Relaxed surfaces of HfTi3P2 (I4mm)

Miller indices refer to the conventional cell with roughly a = 3.6 Å, c = 14.1 Å. A slab's termination, or an adsorbate's site, needn't be the most stable one. Unless it was free, the lattice is the bulk crystal's, which may come from another functional.

A (112) slab (3 Hf, 6 P and 9 Ti atoms), relaxed in r2SCAN with the first 10 atoms held:
18
Lattice="5.1229 0 0 0 7.4883 0 0 0 20.942" pbc="T T F"
P 0 3.399 6.29
Ti 2.561 3.854 6.721
Ti 1.266 1.226 6.769
Ti 3.857 1.226 6.769
Hf 0 5.79 7.243
P 2.561 6.412 7.201
P 2.561 2.412 8.657
Ti 0 3.007 8.874
Ti 1.281 0.24 9.229
Ti 3.842 0.24 9.229
Hf 2.561 4.906 9.543
P 0 5.538 9.783
Ti 2.561 2.12 11.112
P 0 1.511 11.18
Ti 1.291 6.754 11.693
Ti 3.832 6.754 11.693
Hf 0 4.021 11.786
P 2.561 4.471 12.197

A (112) slab with O added as an adsorbate (3 Hf, 1 O, 6 P and 9 Ti atoms), relaxed in r2SCAN with the first 10 atoms held:
19
Lattice="5.1229 0 0 0 7.4883 0 0 0 20.942" pbc="T T F"
P 2.561 4.458 6.239
Hf 0 4.007 6.647
Ti 1.291 6.74 6.751
Ti 3.832 6.74 6.751
P 0 1.5 7.263
Ti 2.561 2.108 7.329
P 0 5.511 8.657
Hf 2.561 4.87 8.89
Ti 1.281 0.24 9.213
Ti 3.842 0.24 9.213
Ti 0 2.982 9.527
P 2.562 2.373 9.811
P 2.562 6.383 11.086
Hf 0 5.882 11.353
Ti 1.255 1.17 11.72
Ti 3.869 1.171 11.72
Ti 2.562 3.855 11.711
P 0 3.406 12.107
O 0 7.48 12.666

A (112) slab with O added as an adsorbate (3 Hf, 1 O, 6 P and 9 Ti atoms), relaxed in r2SCAN with the first 10 atoms held:
19
Lattice="5.1229 0 0 0 7.4883 0 0 0 20.942" pbc="T T F"
P 0 3.399 6.29
Ti 2.561 3.854 6.721
Ti 1.266 1.226 6.769
Ti 3.857 1.226 6.769
Hf 0 5.79 7.243
P 2.561 6.412 7.201
P 2.561 2.412 8.657
Ti 0 3.007 8.874
Ti 1.281 0.24 9.229
Ti 3.842 0.24 9.229
Hf 2.562 4.905 9.529
P 0 5.541 9.805
P 0 1.569 11.033
Ti 2.562 2.005 11.298
Ti 1.304 6.827 11.717
Ti 3.822 6.827 11.718
Hf 0 4.028 11.802
P 2.562 4.46 12.193
O 2.562 0.54 12.6

A (112) slab (4 Hf, 8 P and 12 Ti atoms), relaxed in r2SCAN with the first 12 atoms held:
24
Lattice="5.1229 0 0 0 7.4883 0 0 0 23.3489" pbc="T T F"
P 0 3.384 6.289
Ti 2.561 3.855 6.714
Ti 1.26 1.216 6.778
Ti 3.863 1.216 6.778
Hf 0 5.778 7.23
P 2.561 6.399 7.206
P 2.561 2.412 8.657
Ti 0 3.007 8.874
Ti 1.281 0.24 9.229
Ti 3.842 0.24 9.229
Hf 2.561 4.87 9.552
P 0 5.511 9.785
P 0 1.535 11.029
Ti 2.561 2.132 11.239
Ti 1.282 6.849 11.648
Ti 3.841 6.849 11.648
Hf 0 3.99 11.939
P 2.561 4.649 12.173
Ti 0 1.256 13.521
P 2.561 0.649 13.573
Ti 1.262 5.885 14.091
Ti 3.861 5.885 14.091
Hf 2.561 3.143 14.194
P 0 3.608 14.596

A (112) slab (4 Hf, 8 P and 12 Ti atoms), relaxed in r2SCAN with the first 12 atoms held:
24
Lattice="5.1229 0 0 0 7.4883 0 0 0 23.3489" pbc="T T F"
P 0 3.608 6.236
Hf 2.561 3.137 6.636
Ti 1.261 5.884 6.756
Ti 3.862 5.884 6.756
P 2.561 0.643 7.271
Ti 0 1.249 7.307
P 2.561 4.635 8.657
Hf 0 3.994 8.89
Ti 1.281 6.852 9.213
Ti 3.842 6.852 9.213
Ti 2.561 2.131 9.568
P 0 1.536 9.785
P 0 5.517 11.048
Hf 2.561 4.89 11.275
Ti 1.283 0.24 11.632
Ti 3.84 0.24 11.632
Ti 0 3.013 11.927
P 2.561 2.388 12.141
Hf 0 5.776 13.606
P 2.561 6.398 13.643
Ti 1.263 1.221 14.06
Ti 3.86 1.221 14.06
Ti 2.561 3.845 14.093
P 0 3.382 14.523

A (112) slab with O added as an adsorbate (8 Hf, 1 O, 16 P and 24 Ti atoms), relaxed in r2SCAN with the first 24 atoms held:
49
Lattice="5.1229 7.4883 0 -5.1229 7.4883 0 0 0 23.3489" pbc="T T F"
P 0 3.608 6.236
P 0 11.096 6.236
Hf -2.561 10.626 6.636
Hf 2.561 10.626 6.636
Ti -3.862 5.884 6.756
Ti -1.261 5.884 6.756
Ti 1.261 5.884 6.756
Ti 3.862 5.884 6.756
Ti 0 1.249 7.307
P -2.561 8.131 7.271
P 2.561 8.131 7.271
Ti 0 8.737 7.307
P -2.561 4.635 8.657
P 2.561 4.635 8.657
Hf 0 3.994 8.89
Hf 0 11.482 8.89
Ti -3.842 6.852 9.213
Ti -1.281 6.852 9.213
Ti 1.281 6.852 9.213
Ti 3.842 6.852 9.213
Ti -2.561 9.619 9.568
Ti 2.561 9.619 9.568
P 0 1.536 9.785
P 0 9.024 9.785
P 0 5.518 11.036
P 0 13.014 11.085
Hf -2.567 4.887 11.271
Hf 2.567 4.887 11.271
Ti -3.834 7.73 11.627
Ti -1.278 7.735 11.633
Ti 1.278 7.735 11.633
Ti 3.834 7.73 11.627
Ti 0 3.015 11.913
Ti 0 10.494 11.923
P -2.553 9.876 12.162
P 2.553 9.876 12.162
Hf 0 5.749 13.587
P -2.506 6.389 13.57
P 2.506 6.389 13.57
Hf 0 13.397 13.752
Ti -2.568 3.857 14.102
Ti 2.568 3.857 14.102
Ti -3.835 8.661 14.087
Ti -1.219 8.715 14.097
Ti 1.219 8.715 14.097
Ti 3.835 8.661 14.087
P 0 3.371 14.492
P 0 10.917 14.525
O 0 0.037 15.036

A (112) slab with O added as an adsorbate (8 Hf, 1 O, 16 P and 24 Ti atoms), relaxed in r2SCAN with the first 24 atoms held:
49
Lattice="5.1229 7.4883 0 -5.1229 7.4883 0 0 0 23.3489" pbc="T T F"
P 0 3.384 6.289
P 0 10.872 6.289
Ti -2.561 3.855 6.714
Ti 2.561 3.855 6.714
Ti -3.863 8.704 6.778
Ti -1.26 8.704 6.778
Ti 1.26 8.704 6.778
Ti 3.863 8.704 6.778
Hf 0 5.778 7.23
P -2.561 6.399 7.206
P 2.561 6.399 7.206
Hf 0 13.266 7.23
P -2.561 9.9 8.657
P 2.561 9.9 8.657
Ti 0 3.007 8.874
Ti 0 10.495 8.874
Ti -3.842 7.728 9.229
Ti -1.281 7.728 9.229
Ti 1.281 7.728 9.229
Ti 3.842 7.728 9.229
Hf -2.561 4.87 9.552
Hf 2.561 4.87 9.552
P 0 5.511 9.785
P 0 12.999 9.785
P 0 1.539 11.016
P 0 9.013 11.069
Ti -2.557 9.619 11.24
Ti 2.557 9.62 11.24
Ti -3.85 6.837 11.648
Ti 3.851 6.837 11.648
Ti -1.292 6.852 11.635
Ti 1.292 6.852 11.636
Hf 0 3.998 11.932
Hf 0 11.477 11.939
P -2.57 4.647 12.184
P 2.57 4.647 12.184
Ti 0 1.293 13.497
P -2.647 8.153 13.512
P 2.648 8.154 13.512
Ti 0.001 8.59 13.691
Ti -3.915 5.876 14.132
Ti 3.915 5.876 14.133
Ti -1.301 5.951 14.087
Ti 1.303 5.951 14.087
Hf -2.564 10.628 14.2
Hf 2.565 10.628 14.2
P 0.001 3.62 14.579
P 0.001 11.058 14.611
O 0.001 7.105 14.961

A (112) slab (5 Hf, 10 P and 15 Ti atoms), relaxed in r2SCAN with the first 8 atoms held:
30
Lattice="5.1229 0 0 0 7.4883 0 0 0 25.7558" pbc="T T F"
P 0 5.511 11.035
P 0 1.536 12.314
Ti 2.561 2.131 12.53
Ti 1.281 6.852 12.886
Ti 3.842 6.852 12.886
Hf 0 3.994 13.209
P 2.561 4.635 13.442
P 2.561 0.66 14.721
P 0 3.38 7.574
Ti 1.263 1.222 8.033
Ti 3.86 1.222 8.033
Ti 2.561 3.848 7.998
P 2.561 6.398 8.449
Hf 0 5.775 8.483
P 2.561 2.384 9.952
Ti 0 3.015 10.168
Ti 1.285 0.237 10.462
Ti 3.838 0.237 10.462
Hf 2.561 4.888 10.809
Ti 0 1.254 14.923
Ti 1.277 5.976 15.316
Ti 3.846 5.976 15.316
Hf 2.561 3.114 15.606
P 0 3.777 15.84
Ti 2.561 0.381 17.201
P 0 7.256 17.253
Ti 1.297 5.001 17.761
Ti 3.826 5.001 17.761
Hf 0 2.263 17.861
P 2.561 2.735 18.26

A (001) slab (2 Hf, 4 P and 6 Ti atoms), relaxed in r2SCAN with the first 4 atoms held:
12
Lattice="3.6224 0 0 0 3.6224 0 0 0 27.0904" pbc="T T F"
P 1.811 1.811 11.921
Ti 0 0 12.554
Hf 1.811 1.811 14.537
P 0 0 15.219
Hf 0 0 7.648
P 1.811 1.811 8.218
Ti 1.811 0 10.078
Ti 0 1.811 10.078
Ti 1.811 0 17.118
Ti 0 1.811 17.118
P 0 0 18.994
Ti 1.811 1.811 19.308

A (1 0 13) slab (10 Hf, 20 P and 30 Ti atoms), relaxed in r2SCAN with the first 27 atoms held:
60
Lattice="3.6224 0 0 -1.8112 24.5746 0 0 0 27.1028" pbc="T T F"
Ti 0 4.921 11.305
Ti 1.811 20.109 11.523
Hf 1.811 10.695 11.649
P 0 12.625 11.784
Ti 0 18.374 12.042
Ti 0 1.45 12.342
P 0 24.108 12.254
Ti 1.811 16.638 12.561
Hf 1.811 7.224 12.686
P 0 9.155 12.821
Ti 0 14.903 13.079
P 0 20.637 13.291
Ti 1.811 22.554 13.379
Ti 1.811 13.168 13.598
Hf 1.811 3.753 13.723
P 0 5.684 13.858
Ti 0 11.432 14.116
P 0 17.167 14.329
Ti 1.811 19.083 14.417
Ti 1.811 9.697 14.635
Hf 1.811 0.283 14.761
P 0 2.213 14.895
Ti 0 7.961 15.154
P 0 13.696 15.366
Ti 1.811 15.613 15.454
Ti 1.811 6.226 15.672
Hf 0 21.386 15.798
Hf 0 0.202 7.656
P 1.811 2.074 7.695
Hf 1.811 21.238 8.716
P 0 23.143 8.675
Ti 1.811 4.383 8.983
Ti 0 2.596 9.43
Hf 1.811 17.69 9.732
P 0 19.597 9.734
Ti 1.811 0.826 10.009
P 1.811 6.514 10.203
Ti 0 8.207 10.474
Ti 1.811 23.626 10.489
Hf 1.811 14.221 10.768
P 0 16.115 10.772
Ti 0 21.867 10.99
P 1.811 3.067 11.199
P 1.811 23.286 15.986
Ti 0 4.491 16.191
Ti 1.811 12.056 16.219
P 0 10.232 16.436
Ti 1.811 2.756 16.699
Hf 0 17.894 16.786
P 1.811 19.791 16.927
Ti 0 0.995 17.174
Ti 1.811 8.601 17.26
P 0 6.766 17.469
Ti 0 23.77 17.811
Ti 1.811 5.094 18.275
Ti 1.811 21.945 18.284
P 0 3.252 18.502
Ti 0 20.012 18.671
Ti 1.811 1.634 19.367
P 1.811 24.444 19.485

A (113) slab (10 Hf, 20 P and 30 Ti atoms), relaxed in r2SCAN with the first 24 atoms held:
60
Lattice="5.1229 0 0 2.5614 16.0344 0 0 0 25.573" pbc="T T F"
P 5.123 0.207 10.872
Hf 2.561 11.134 11.002
Ti 3.842 14.008 11.112
Ti 6.404 14.008 11.112
Ti 2.561 0.763 11.176
P 5.123 11.733 11.329
P 5.123 7.61 11.996
Hf 5.123 2.503 12.126
Ti 1.281 5.377 12.236
Ti 3.842 5.377 12.236
Ti 2.561 8.166 12.3
P 2.561 3.102 12.453
P 5.123 15.014 13.12
Hf 5.123 9.906 13.25
Ti 3.842 12.781 13.36
Ti 6.404 12.781 13.36
Ti 2.561 15.57 13.424
P 2.561 10.505 13.577
P 2.561 6.383 14.244
Hf 2.561 1.275 14.374
Ti 1.281 4.15 14.484
Ti 3.842 4.15 14.484
Ti 5.123 6.939 14.548
P 5.123 1.874 14.701
P 5.123 10.141 7.583
Ti 3.857 7.95 7.725
Ti 6.389 7.95 7.725
Hf 5.123 5.069 7.797
P 2.561 5.661 7.831
Ti 2.561 10.54 8.067
P 2.561 1.455 8.654
Hf 5.123 12.37 8.845
Ti 3.87 15.321 8.827
Ti 6.375 15.321 8.827
P 2.561 12.984 8.929
Ti 5.123 1.948 9.142
Hf 2.561 3.757 9.829
P 2.561 8.805 9.787
Ti 1.275 6.608 9.983
Ti 3.848 6.608 9.983
Ti 5.123 9.401 10.102
P 5.123 4.314 10.222
P 2.561 13.812 15.34
Hf 2.561 8.667 15.479
Ti 3.839 11.535 15.611
Ti 6.407 11.535 15.611
Ti 5.123 14.321 15.709
P 5.123 9.281 15.814
Hf 5.123 0.094 16.496
P 5.123 5.13 16.581
Ti 2.561 5.733 16.651
Ti 1.312 2.836 16.779
Ti 3.81 2.836 16.779
P 2.561 0.58 16.964
Hf 5.123 7.49 17.596
Ti 2.561 12.958 17.643
P 5.123 12.499 17.713
Ti 3.835 10.202 17.882
Ti 6.411 10.202 17.882
P 2.561 7.901 18.054
